Relaxed crystal structures

Cu4Ti3O8 (R-3m), relaxed in HSE06:
{"group": "R-3m", "cell": {"a": 6.012, "c": 17.017}, "sites": [["Cu", "3a", 0, 0, 0], ["Cu", "9e", 0.5, 0, 0], ["Ti", "9d", 0.5, 0, 0.5], ["O", "6c", 0, 0, 0.1065], ["O", "18h", 0.5166, 0.4834, 0.1076]]}

Ca4PbO5 (C2/m), relaxed in HSE06:
{"group": "C2/m", "cell": {"a": 11.484, "b": 3.444, "c": 8.499, "beta": 119.69}, "sites": [["Pb", "2a", 0, 0, 0], ["Ca", "4i", 0.2004, 0, 0.7959], ["Ca", "4i", 0.4012, 0, 0.5978], ["O", "4i", 0.2054, 0, 0.3124], ["O", "4i", 0.391, 0, 0.1117], ["O", "2c", 0, 0, 0.5]]}

Cs2PbO3 (Cmcm), relaxed in HSEsol:
{"group": "Cmcm", "cell": {"a": 11.215, "b": 7.715, "c": 5.999}, "sites": [["Cs", "8g", 0.1625, 0.1448, 0.25], ["Pb", "4c", 0, 0.5895, 0.25], ["O", "4c", 0, 0.8503, 0.25], ["O", "8e", 0.3764, 0, 0]]}

PbGa2O4 (Ama2), relaxed in HSE06:
{"group": "Ama2", "cell": {"a": 8.747, "b": 9.248, "c": 5.271}, "sites": [["Pb", "4b", 0.25, 0.0223, 0.94], ["Ga", "8c", 0.0546, 0.339, -0.0307], ["O", "4a", 0, 0, 0.2921], ["O", "4b", 0.25, 0.359, 0.1037], ["O", "8c", 0.0643, 0.1802, 0.7584]]}

PbTi(BO3)2 (R-3), relaxed in HSEsol:
{"group": "R-3", "cell": {"a": 4.892, "c": 16.127}, "sites": [["Pb", "3a", 0, 0, 0], ["Ti", "3b", 0, 0, 0.5], ["B", "6c", 0, 0, 0.2344], ["O", "18f", 0.2365, -0.0716, 0.2369]]}

Sr4PbO5 (I4), relaxed in HSEsol:
{"group": "I4", "cell": {"a": 8.057, "c": 5.16}, "sites": [["Pb", "2a", 0, 0, 0.024], ["Sr", "8c", 0.2001, 0.3975, 0.0222], ["O", "2a", 0, 0, 0.4471], ["O", "8c", 0.3077, 0.1032, 0.028]]}

Sr3PbO4 (R3m), relaxed in HSEsol:
{"group": "R3m", "cell": {"a": 7.305, "c": 8.768}, "sites": [["Pb", "3a", 0, 0, 0], ["Sr", "9b", 0.4992, 0.5008, -0.0029], ["O", "9b", 0.8536, 0.1464, 0.1466], ["O", "3a", 0, 0, 0.5006]]}

Sr3PbO4 (Fmm2), relaxed in HSE06:
{"group": "Fmm2", "cell": {"a": 7.408, "b": 10.299, "c": 7.315}, "sites": [["Sr", "4a", 0, 0, 0], ["Sr", "8b", 0.25, 0.25, 0.2474], ["Pb", "4a", 0, 0, 0.4921], ["O", "8c", 0, 0.2409, 0.9907], ["O", "8d", 0.2157, 0, 0.2809]]}
